Relaxed structures: BaCdOS

In BaCdOS, every S atom was replaced by Se or Te. Each began in the structure of BaCdOS, and the atoms and the lattice relaxed within its symmetry.

BaCdOS (P63mc), relaxed in r2SCAN (VASP):
{"group": "P6_3mc", "cell": {"a": 4.215, "c": 12.456}, "sites": [["Ba", "2b", "1/3", "2/3", 0.0011], ["Cd", "2a", 0, 0, 0.2341], ["O", "2a", 0, 0, 0.0623], ["S", "2b", "1/3", "2/3", 0.3073]]}

BaCdOS (P63mc), relaxed in PBEsol (VASP):
{"group": "P6_3mc", "cell": {"a": 4.175, "c": 12.271}, "sites": [["Ba", "2b", "1/3", "2/3", 0.0007], ["Cd", "2a", 0, 0, 0.2348], ["O", "2a", 0, 0, 0.0611], ["S", "2b", "1/3", "2/3", 0.3082]]}

BaCdOSe (P63mc), relaxed in PBEsol (VASP):
{"group": "P6_3mc", "cell": {"a": 4.268, "c": 12.512}, "sites": [["Ba", "2b", "1/3", "2/3", 0.0064], ["Cd", "2a", 0, 0, 0.2296], ["O", "2a", 0, 0, 0.0591], ["Se", "2b", "1/3", "2/3", 0.3097]]}

BaCdOTe (P63mc), relaxed in PBEsol (VASP):
{"group": "P6_3mc", "cell": {"a": 4.405, "c": 13.05}, "sites": [["Ba", "2b", "1/3", "2/3", 0.0157], ["Cd", "2a", 0, 0, 0.2211], ["O", "2a", 0, 0, 0.0575], ["Te", "2b", "1/3", "2/3", 0.3105]]}

BaCdOSe (P63mc), held on the lattice of BaCdOS, relaxed in r2SCAN (VASP):
{"group": "P6_3mc", "cell": {"a": 4.215, "c": 12.455}, "sites": [["Ba", "2b", "1/3", "2/3", 0.0042], ["Cd", "2a", 0, 0, 0.2298], ["O", "2a", 0, 0, 0.0595], ["Se", "2b", "1/3", "2/3", 0.3113]]}

BaCdOSe (P63mc), held on the lattice of BaCdOS, relaxed in PBEsol (VASP):
{"group": "P6_3mc", "cell": {"a": 4.175, "c": 12.271}, "sites": [["Ba", "2b", "1/3", "2/3", 0.0041], ["Cd", "2a", 0, 0, 0.2301], ["O", "2a", 0, 0, 0.058], ["Se", "2b", "1/3", "2/3", 0.3126]]}
